Relaxed point defects in ZnIn2S4 (P-3m1)

Each is one defect in a periodic cell, named by the atoms that it adds and removes. Nearby atoms may have rearranged, and its site needn't be the most stable one. Unless it was free, the lattice is the bulk crystal's, which may come from another functional.

In in place of one S atom (In29S55Zn14, charge +4, atomic moments summing to 0.7 μB), loosely relaxed in r2SCAN+rVV10:
98
Lattice="-7.7659 -6.7254 0 1.9415 -10.0881 0 1.9415 -3.3627 24.7791" pbc="T T T"
Zn -3.91 -4.482 1.131
S -5.79 -12.357 1.423
S -1.924 -12.277 1.437
S -3.873 -8.98 1.405
S 0.008 -8.983 1.414
S -5.89 -5.662 1.378
S -1.881 -5.659 1.395
S 0.018 -2.258 1.449
Zn -3.866 -11.197 2.038
Zn -5.784 -7.858 2.044
Zn -1.94 -7.886 2.03
Zn 0.016 -4.511 1.985
Zn -5.826 -14.605 2.051
Zn 0.013 -11.208 2.055
S -3.885 -4.503 4.411
S 0.011 -4.502 4.439
S -5.825 -14.592 4.472
S -3.888 -11.217 4.467
S 0 -11.21 4.471
S -5.828 -7.861 4.469
S -1.932 -7.864 4.463
In -3.84 -13.486 5.697
In -5.831 -10.102 5.747
In -3.884 -6.692 5.698
In 0.003 -6.733 5.74
In -1.985 -3.402 5.683
In -1.954 -10.094 5.75
In 1.939 -10.109 5.759
S -5.814 -12.345 7.23
S -1.945 -12.331 7.244
S -3.894 -8.952 7.235
S -1.938 -5.613 7.24
S -0.028 -2.272 7.231
S -3.897 -15.705 7.251
S -0.008 -8.976 7.254
In -3.895 -15.691 9.683
In -5.839 -12.326 9.663
In -1.953 -12.326 9.674
In -3.895 -8.963 9.667
In -0.014 -8.965 9.688
In -1.95 -5.601 9.672
In -0.014 -2.244 9.663
S -1.951 -14.568 10.757
S -3.9 -11.204 10.751
S -0.01 -11.211 10.759
S -5.844 -7.85 10.754
S -1.961 -7.84 10.76
S 1.928 -7.838 10.761
S -0.012 -4.481 10.757
S -3.869 -15.659 13.833
S -5.832 -12.266 13.837
S -0.014 -8.935 13.842
S -1.943 -12.287 13.89
S 1.939 -12.275 13.888
S -3.89 -8.921 13.867
S -1.938 -5.557 13.885
In 1.941 -7.8 14.92
In -3.883 -17.876 15.002
In -1.956 -14.534 15.003
In -3.9 -11.162 14.991
In -0.005 -11.153 15.016
In -1.944 -7.808 14.992
In 0.004 -4.434 15.005
S 1.949 -7.82 17.309
S -3.843 -17.885 17.401
S -1.907 -14.574 17.397
S -3.902 -11.156 17.39
S -0.017 -11.186 17.413
S -1.946 -7.858 17.389
S 0.021 -4.417 17.402
In -3.839 -13.416 18.842
In -0.029 -6.678 18.837
In 1.942 -10.087 18.871
In -1.914 -16.79 19.022
In -1.949 -10.08 19.014
In -5.808 -10.03 19.002
In 0.002 -13.436 19.065
S 1.942 -5.677 20.149
S 0.027 -15.7 20.206
S -3.97 -15.616 20.178
S -1.972 -12.311 20.186
S 1.967 -12.284 20.2
S -3.872 -8.933 20.233
S 0.069 -8.881 20.174
In 1.92 -7.761 22.051
S -1.915 -14.597 23.023
S 1.963 -14.583 23.045
S -3.857 -11.311 23.017
S -0.011 -11.335 22.969
S -3.946 -18.009 23.076
S -1.978 -7.863 23.436
Zn -3.983 -9.106 23.615
Zn -1.928 -12.407 23.722
Zn 0.023 -15.565 23.757
Zn 1.868 -12.371 23.76
Zn -0.304 -9.334 23.831
Zn -3.368 -16.023 23.908
Zn 1.961 -5.121 23.937

In in place of one S atom (In29S55Zn14, charge -2, atomic moments summing to 0.6 μB), loosely relaxed in r2SCAN+rVV10:
98
Lattice="-7.7659 -6.7254 0 1.9415 -10.0881 0 1.9415 -3.3627 24.7791" pbc="T T T"
Zn -5.818 -14.565 1.058
Zn -3.87 -11.211 1.062
Zn 0.01 -11.202 1.055
Zn -5.823 -7.852 1.096
Zn -1.935 -7.839 1.066
Zn -3.879 -4.483 1.085
Zn 0.006 -4.488 1.052
S -5.813 -12.326 1.517
S -1.927 -12.327 1.525
S -3.871 -8.971 1.525
S 0.01 -8.965 1.519
S -5.821 -5.606 1.535
S -1.931 -5.603 1.539
S 0.002 -2.251 1.526
S -5.805 -14.558 4.51
S -3.87 -11.249 4.507
S 0.03 -11.246 4.493
S -5.812 -7.898 4.465
S -1.885 -7.868 4.482
S -3.85 -4.492 4.481
S 0.034 -4.518 4.531
In -3.856 -6.759 5.637
In -3.856 -13.484 5.748
In -5.803 -10.115 5.738
In -1.921 -10.115 5.679
In 1.971 -10.087 5.701
In -1.917 -3.389 5.731
In 0.029 -6.745 5.781
S -3.819 -15.766 7.223
S -1.919 -12.364 7.305
S -3.847 -8.991 7.261
S 0.004 -9.024 7.29
S -1.923 -5.634 7.304
S 0.016 -2.25 7.314
S -5.801 -12.335 7.387
In -4.188 -15.844 9.631
In -1.967 -12.492 9.707
In 0.284 -9.157 9.694
In -3.772 -9.005 9.656
In -1.935 -5.678 9.712
In 0.017 -2.311 9.714
In -5.795 -12.353 9.827
S -2.05 -14.755 10.712
S -1.806 -7.939 10.733
S -0.039 -11.398 10.83
S -3.774 -11.186 10.823
S -5.75 -8.024 10.785
S -0.063 -4.471 10.844
In 1.873 -7.745 11.602
S -4.352 -15.415 13.382
S -3.894 -8.963 13.928
S -1.887 -5.492 13.948
S -5.882 -12.201 14.025
S -0.102 -8.961 13.974
S -1.967 -12.492 14.068
S 2.066 -12.123 14.058
In -2.013 -7.748 15.016
In -3.666 -17.516 15.079
In -2.161 -14.924 15.08
In -0.038 -11.25 15.066
In -3.839 -11.181 15.068
In 1.829 -7.77 15.069
In -0.027 -4.279 15.098
S -1.952 -7.792 17.419
S 1.971 -7.825 17.435
S -3.908 -17.936 17.504
S -1.919 -14.49 17.51
S -3.883 -11.167 17.471
S -0.011 -11.169 17.472
S -0.004 -4.438 17.492
In -1.984 -16.746 19.02
In -1.951 -10.042 19.04
In -0.015 -6.685 19.036
In -3.843 -13.409 19.073
In -0.013 -13.422 19.098
In 1.951 -10.076 19.06
In -5.823 -10.042 19.091
S -0.002 -8.922 20.239
S -0.011 -15.682 20.278
S -3.915 -15.643 20.291
S -1.943 -12.258 20.308
S 1.923 -12.299 20.308
S -3.874 -8.906 20.269
S 1.938 -5.581 20.252
S -3.874 -17.927 23.264
S -1.931 -14.57 23.26
S 1.948 -14.569 23.261
S -3.881 -11.208 23.271
S 0.001 -11.202 23.272
S -1.941 -7.849 23.279
S 1.937 -7.842 23.262
Zn -3.878 -15.683 23.723
Zn 0.011 -15.697 23.734
Zn -1.938 -12.333 23.735
Zn 1.95 -12.325 23.722
Zn -3.88 -8.974 23.746
Zn 1.949 -5.603 23.743
Zn 0 -8.964 23.75

In in place of one Zn atom (In29S56Zn13, charge +1), loosely relaxed in r2SCAN+rVV10:
98
Lattice="-7.7659 -6.7254 0 1.9415 -10.0881 0 1.9415 -3.3627 24.7791" pbc="T T T"
Zn -0.018 -11.257 0.963
Zn -3.818 -11.177 0.963
Zn -5.836 -7.91 0.958
Zn -1.996 -7.797 0.957
Zn -3.835 -4.47 0.972
Zn -0.036 -4.439 0.968
S -1.948 -12.354 1.518
S -3.881 -8.962 1.492
S -1.914 -5.594 1.513
S -0.015 -2.22 1.515
S -5.814 -12.144 1.607
S -0.172 -9.055 1.61
S -5.668 -5.706 1.609
In -5.831 -14.574 1.669
S -5.821 -14.578 4.488
S -3.865 -11.211 4.528
S 0.006 -11.226 4.532
S -5.827 -7.865 4.524
S -1.946 -7.842 4.523
S -3.868 -4.483 4.534
S -0.009 -4.487 4.537
In -3.842 -13.434 5.737
In -5.819 -10.103 5.724
In -1.931 -10.082 5.723
In 1.941 -10.138 5.739
In -3.895 -6.731 5.722
In -0.04 -6.708 5.739
In -1.942 -3.365 5.761
S -3.908 -15.684 7.307
S -5.825 -12.357 7.306
S -3.884 -8.971 7.331
S 0.02 -8.958 7.309
S -1.935 -12.314 7.354
S -1.964 -5.607 7.352
S 0.006 -2.261 7.355
In -3.889 -15.698 9.704
In -5.831 -12.342 9.703
In -1.947 -12.339 9.743
In -3.885 -8.976 9.721
In -0.004 -8.974 9.705
In -1.945 -5.615 9.742
In -0.004 -2.252 9.744
S -3.904 -11.219 10.843
S -0.005 -11.205 10.849
S -1.942 -7.863 10.847
S 1.935 -7.855 10.831
S -5.823 -7.843 10.842
S -1.955 -14.585 10.851
S 0.002 -4.499 10.852
S -3.881 -15.68 13.923
S -5.819 -12.317 13.928
S -1.938 -12.317 13.923
S 1.942 -12.319 13.922
S -3.878 -8.956 13.923
S 0.006 -8.958 13.925
S -1.942 -5.591 13.924
In -3.882 -17.922 15.048
In -1.938 -7.834 15.049
In -1.943 -14.557 15.053
In -3.879 -11.195 15.056
In 0 -11.198 15.055
In 1.942 -7.833 15.053
In 0 -4.472 15.05
S -3.88 -17.933 17.437
S -1.941 -14.567 17.442
S -3.88 -11.207 17.446
S -0.002 -11.208 17.446
S -1.941 -7.844 17.437
S 1.942 -7.844 17.443
S 0.002 -4.479 17.439
In -1.941 -16.809 19.041
In 0.007 -13.445 19.049
In -5.825 -10.085 19.046
In 1.939 -10.084 19.042
In -0.004 -6.72 19.041
In -3.885 -13.455 19.053
In -1.951 -10.077 19.055
S -0.003 -15.686 20.248
S -1.944 -12.324 20.248
S -0.004 -8.959 20.248
S 1.934 -5.602 20.25
S -3.887 -15.701 20.256
S 1.948 -12.318 20.257
S -3.901 -8.952 20.261
S -1.947 -14.579 23.218
S 1.93 -14.573 23.222
S -3.888 -11.208 23.215
S 0.002 -11.208 23.22
S -1.941 -7.855 23.227
S 1.952 -7.842 23.226
S -3.882 -17.941 23.615
Zn -3.88 -15.673 23.715
Zn -0.006 -15.704 23.67
Zn -1.943 -12.335 23.654
Zn 1.919 -12.347 23.68
Zn -3.856 -8.99 23.7
Zn 0.013 -8.965 23.664
Zn 1.937 -5.598 23.666
